Relaxed structures from a DFT study of these cases:
- Sb in place of one Ni atom 0.2 Å below the Al/Ni-terminated NiAl(110) surface
- Sb in place of one Ni atom 2.1 Å below the Al/Ni-terminated NiAl(110) surface
- Sb in place of one Ni atom 4.2 Å below the Al/Ni-terminated NiAl(110) surface

They can include metastable forms, forms that only their symmetry keeps from distorting, and reference structures, such as a clean host or a free molecule. Many lattices were held, and may come from another functional. Learned potentials proposed many of the starting structures, and made any amorphous part.

A slab (36 Al, 35 Ni and 1 Sb atoms), relaxed in rev-vdW-DF2 with the first 24 atoms held:
72
Lattice="8.6358 0 0 -2.8786 8.1419 0 0 0 23.7" pbc="T T F"
Ni 0 0 5.5
Al 6.237 0.678 5.5
Ni 3.838 1.357 5.5
Al 1.439 2.035 5.5
Ni -0.96 2.714 5.5
Al 5.277 3.392 5.5
Ni 2.879 4.071 5.5
Al 0.48 4.75 5.5
Ni -1.919 5.428 5.5
Al 4.318 6.106 5.5
Ni 1.919 6.785 5.5
Al -0.48 7.463 5.5
Al 4.318 0 7.535
Ni 1.919 0.678 7.535
Al -0.48 1.357 7.535
Ni 5.757 2.035 7.535
Al 3.358 2.714 7.535
Ni 0.959 3.392 7.535
Al -1.439 4.071 7.535
Ni 4.798 4.75 7.535
Al 2.399 5.428 7.535
Ni 0 6.106 7.535
Al -2.399 6.785 7.535
Ni 3.838 7.463 7.535
Ni 8.623 0.002 9.572
Al 6.233 0.68 9.562
Ni 3.833 1.36 9.553
Al 1.439 2.036 9.58
Ni -0.956 2.711 9.558
Al 5.282 3.391 9.561
Ni 2.894 4.069 9.574
Al 0.486 4.746 9.581
Ni -1.907 5.428 9.555
Al 4.319 6.107 9.56
Ni 1.911 6.784 9.559
Al -0.484 7.465 9.578
Al 4.31 0.012 11.582
Ni 1.914 0.677 11.63
Al -0.472 1.364 11.616
Ni 5.756 2.037 11.595
Al 3.35 2.707 11.614
Ni 0.964 3.39 11.639
Al -1.43 4.06 11.585
Ni 4.799 4.74 11.588
Al 2.4 5.419 11.591
Ni 0.002 6.107 11.642
Al -2.4 6.792 11.586
Ni 3.838 7.473 11.592
Al 6.266 0.704 13.615
Ni 3.819 1.322 13.638
Ni -0.936 2.754 13.647
Al 5.25 3.373 13.613
Ni 6.679 5.403 13.555
Al 4.315 6.102 13.604
Ni 1.955 6.815 13.557
Ni -2.845 8.132 13.643
Al 1.442 2.021 13.698
Ni 2.837 4.07 13.652
Al 0.469 4.795 13.686
Al -0.469 7.417 13.683
Ni 4.793 4.725 15.526
Ni 3.832 7.48 15.52
Ni 1.95 0.59 15.629
Ni 5.764 2.05 15.556
Ni 0.946 3.428 15.601
Al 4.38 0.018 15.716
Al 7.157 4.085 15.718
Al 2.429 5.466 15.711
Al 6.172 6.751 15.71
Al -0.467 1.359 15.777
Al 3.346 2.703 15.782
Sb -0.04 6.212 17.175

A slab (36 Al, 35 Ni and 1 Sb atoms), relaxed in rev-vdW-DF2 with the first 24 atoms held:
72
Lattice="8.6358 0 0 -2.8786 8.1419 0 0 0 23.7" pbc="T T F"
Ni 0 0 5.5
Al 6.237 0.678 5.5
Ni 3.838 1.357 5.5
Al 1.439 2.035 5.5
Ni -0.96 2.714 5.5
Al 5.277 3.392 5.5
Ni 2.879 4.071 5.5
Al 0.48 4.75 5.5
Ni -1.919 5.428 5.5
Al 4.318 6.106 5.5
Ni 1.919 6.785 5.5
Al -0.48 7.463 5.5
Al 4.318 0 7.535
Ni 1.919 0.678 7.535
Al -0.48 1.357 7.535
Ni 5.757 2.035 7.535
Al 3.358 2.714 7.535
Ni 0.959 3.392 7.535
Al -1.439 4.071 7.535
Ni 4.798 4.75 7.535
Al 2.399 5.428 7.535
Ni 0 6.106 7.535
Al -2.399 6.785 7.535
Ni 3.838 7.463 7.535
Ni 8.622 0.002 9.573
Al 6.233 0.68 9.562
Ni 3.834 1.36 9.556
Al 1.44 2.035 9.58
Ni -0.955 2.711 9.556
Al 5.282 3.391 9.562
Ni 2.893 4.069 9.573
Al 0.485 4.747 9.578
Ni -1.91 5.428 9.557
Al 4.318 6.106 9.561
Ni 1.91 6.785 9.556
Al -0.484 7.466 9.578
Al 4.311 0.011 11.583
Ni 1.916 0.678 11.631
Al -0.471 1.364 11.613
Ni 5.758 2.036 11.597
Al 3.351 2.707 11.613
Ni 0.964 3.393 11.631
Al -1.431 4.06 11.583
Ni 4.798 4.74 11.592
Al 2.4 5.421 11.587
Ni 0.001 6.107 11.639
Al -2.399 6.792 11.588
Ni 3.839 7.473 11.591
Al 6.267 0.7 13.615
Ni 3.819 1.318 13.641
Ni -0.938 2.753 13.64
Al 5.25 3.371 13.615
Ni 2.841 4.078 13.645
Ni 6.681 5.402 13.557
Al 4.319 6.107 13.604
Ni 1.957 6.812 13.556
Ni -2.838 8.135 13.646
Al 1.44 2.037 13.692
Al 0.469 4.796 13.685
Al -0.467 7.417 13.684
Ni 4.801 4.731 15.524
Ni 3.839 7.483 15.524
Ni 1.941 0.624 15.61
Ni 5.758 2.035 15.556
Ni 0.939 3.451 15.613
Al 4.368 0 15.715
Al 7.148 4.069 15.715
Al 2.447 5.463 15.71
Al 6.195 6.75 15.711
Al -0.466 1.363 15.776
Al 3.348 2.709 15.775
Sb 0.006 6.098 17.173

A slab (36 Al, 35 Ni and 1 Sb atoms), relaxed in rev-vdW-DF2 with the first 24 atoms held:
72
Lattice="8.6358 0 0 -2.8786 8.1419 0 0 0 23.7" pbc="T T F"
Ni 0 0 5.5
Al 6.237 0.678 5.5
Ni 3.838 1.357 5.5
Al 1.439 2.035 5.5
Ni -0.96 2.714 5.5
Al 5.277 3.392 5.5
Ni 2.879 4.071 5.5
Al 0.48 4.75 5.5
Ni -1.919 5.428 5.5
Al 4.318 6.106 5.5
Ni 1.919 6.785 5.5
Al -0.48 7.463 5.5
Al 4.318 0 7.535
Ni 1.919 0.678 7.535
Al -0.48 1.357 7.535
Ni 5.757 2.035 7.535
Al 3.358 2.714 7.535
Ni 0.959 3.392 7.535
Al -1.439 4.071 7.535
Ni 4.798 4.75 7.535
Al 2.399 5.428 7.535
Ni 0 6.106 7.535
Al -2.399 6.785 7.535
Ni 3.838 7.463 7.535
Ni 3.845 1.335 9.54
Ni 1.912 6.806 9.541
Ni 0 0 9.569
Al 6.237 0.679 9.574
Al 1.436 2.029 9.565
Ni 7.67 2.71 9.563
Al 5.281 3.39 9.567
Ni 2.879 4.071 9.579
Al 0.476 4.752 9.567
Ni -1.913 5.432 9.563
Al 4.321 6.113 9.565
Al -0.48 7.463 9.574
Al 3.373 2.691 11.543
Al 2.385 5.45 11.544
Al 4.318 0 11.642
Ni 1.938 0.681 11.613
Al 8.145 1.339 11.601
Ni 5.746 2.027 11.626
Ni 0.917 3.372 11.577
Al -1.439 4.071 11.6
Ni 4.841 4.769 11.576
Ni 0.012 6.115 11.626
Al -2.387 6.802 11.601
Ni 3.819 7.459 11.614
Ni 3.828 1.432 13.645
Ni -0.893 2.652 13.649
Ni 6.651 5.489 13.649
Ni 1.929 6.711 13.645
Al 6.21 0.665 13.688
Al 1.366 1.898 13.658
Al 5.473 3.369 13.662
Al 0.286 4.773 13.663
Al 4.39 6.24 13.657
Al -0.453 7.477 13.689
Ni 5.757 8.14 13.671
Sb 2.879 4.067 14.025
Ni 1.929 0.694 15.649
Ni 5.754 2.046 15.636
Ni 0.006 6.096 15.636
Ni 3.831 7.447 15.646
Al 4.319 0 15.75
Ni 0.985 3.397 15.661
Ni 4.775 4.742 15.66
Al 8.148 1.351 15.834
Al -1.438 4.071 15.83
Al -2.388 6.789 15.834
Al 3.424 2.551 16.349
Al 2.338 5.59 16.345

A slab (36 Al, 35 Ni and 1 Sb atoms), relaxed in rev-vdW-DF2 with the first 24 atoms held:
72
Lattice="8.6358 0 0 -2.8786 8.1419 0 0 0 23.7" pbc="T T F"
Ni 0 0 5.5
Al 6.237 0.678 5.5
Ni 3.838 1.357 5.5
Al 1.439 2.035 5.5
Ni -0.96 2.714 5.5
Al 5.277 3.392 5.5
Ni 2.879 4.071 5.5
Al 0.48 4.75 5.5
Ni -1.919 5.428 5.5
Al 4.318 6.106 5.5
Ni 1.919 6.785 5.5
Al -0.48 7.463 5.5
Al 4.318 0 7.535
Ni 1.919 0.678 7.535
Al -0.48 1.357 7.535
Ni 5.757 2.035 7.535
Al 3.358 2.714 7.535
Ni 0.959 3.392 7.535
Al -1.439 4.071 7.535
Ni 4.798 4.75 7.535
Al 2.399 5.428 7.535
Ni 0 6.106 7.535
Al -2.399 6.785 7.535
Ni 3.838 7.463 7.535
Al 6.237 0.677 9.561
Ni 3.83 1.362 9.565
Al 1.438 2.031 9.565
Ni -0.955 2.72 9.568
Al 5.272 3.389 9.551
Ni 2.87 4.073 9.577
Al 0.475 4.76 9.567
Ni 6.703 5.427 9.574
Al 4.313 6.108 9.551
Ni 1.923 6.776 9.567
Al -0.478 7.458 9.579
Ni -2.876 8.137 9.571
Ni 1.928 0.688 11.61
Al 8.144 1.353 11.595
Ni 5.738 2.043 11.571
Al 3.338 2.752 11.631
Ni 0.926 3.393 11.577
Al 7.192 4.07 11.599
Ni 4.808 4.761 11.555
Al 2.404 5.393 11.647
Ni 0.019 6.092 11.647
Al -2.388 6.792 11.608
Ni 3.83 7.44 11.58
Al 1.441 8.128 11.587
Ni 8.628 0.013 13.615
Al 6.247 0.699 13.594
Ni 3.834 1.321 13.573
Al 1.459 2.081 13.606
Ni -0.94 2.737 13.622
Al 5.234 3.404 13.588
Ni 6.72 5.409 13.623
Al 4.278 6.052 13.6
Ni 1.901 6.82 13.638
Al 0.54 4.738 13.663
Al -0.497 7.464 13.656
Ni 5.752 2.08 15.519
Ni 3.824 7.464 15.513
Ni 1.902 0.735 15.623
Ni 0.939 3.327 15.601
Ni 4.826 4.726 15.571
Al 6.176 6.784 15.644
Al 4.353 0.093 15.666
Al 3.372 2.709 15.652
Al 7.184 4.06 15.744
Ni -0.057 6.138 15.674
Al 8.115 1.339 15.76
Sb 2.396 5.418 16.174
Al -0.588 7.585 17.552

A slab (36 Al, 35 Ni and 1 Sb atoms), relaxed in rev-vdW-DF2 with the first 24 atoms held:
72
Lattice="8.6358 0 0 -2.8786 8.1419 0 0 0 23.7" pbc="T T F"
Ni 0 0 5.5
Al 6.237 0.678 5.5
Ni 3.838 1.357 5.5
Al 1.439 2.035 5.5
Ni -0.96 2.714 5.5
Al 5.277 3.392 5.5
Ni 2.879 4.071 5.5
Al 0.48 4.75 5.5
Ni -1.919 5.428 5.5
Al 4.318 6.106 5.5
Ni 1.919 6.785 5.5
Al -0.48 7.463 5.5
Al 4.318 0 7.535
Ni 1.919 0.678 7.535
Al -0.48 1.357 7.535
Ni 5.757 2.035 7.535
Al 3.358 2.714 7.535
Ni 0.959 3.392 7.535
Al -1.439 4.071 7.535
Ni 4.798 4.75 7.535
Al 2.399 5.428 7.535
Ni 0 6.106 7.535
Al -2.399 6.785 7.535
Ni 3.838 7.463 7.535
Al 5.306 3.319 9.487
Al 4.289 6.179 9.488
Ni 8.625 0.012 9.576
Al 6.236 0.678 9.642
Ni 3.848 1.344 9.576
Al 1.437 2.03 9.568
Ni 7.679 2.703 9.587
Ni 2.87 4.069 9.58
Al 0.48 4.749 9.57
Ni -1.91 5.43 9.579
Ni 1.916 6.796 9.587
Al -0.479 7.469 9.568
Ni 1.917 0.677 11.637
Al 3.306 2.544 11.643
Ni 1.06 3.346 11.638
Al -1.232 4.007 11.643
Al 2.188 5.492 11.643
Ni -0.104 6.153 11.638
Al -2.351 6.951 11.642
Al 4.333 0.004 11.661
Al 8.137 1.352 11.661
Ni 5.764 2.07 11.736
Ni 3.827 7.428 11.736
Sb 4.794 4.748 11.79
Ni 8.624 0.026 13.712
Ni 3.847 1.331 13.713
Al 1.454 2.044 13.723
Ni -0.944 2.701 13.705
Ni 2.917 4.095 13.664
Al 0.478 4.749 13.715
Ni 6.675 5.403 13.665
Ni 1.901 6.798 13.706
Al -0.499 7.455 13.724
Al 6.236 0.679 13.797
Al 5.325 3.253 14.014
Al 4.268 6.246 14.013
Ni 1.917 0.679 15.641
Ni 0.947 3.403 15.65
Ni 0.009 6.096 15.65
Ni 4.796 4.75 15.76
Al -0.439 1.374 15.909
Ni 5.788 1.937 15.869
Al 3.331 2.711 15.895
Al -1.426 4.08 15.898
Al 2.383 5.419 15.898
Al -2.375 6.788 15.895
Ni 3.804 7.562 15.868
Al 1.395 8.126 15.909
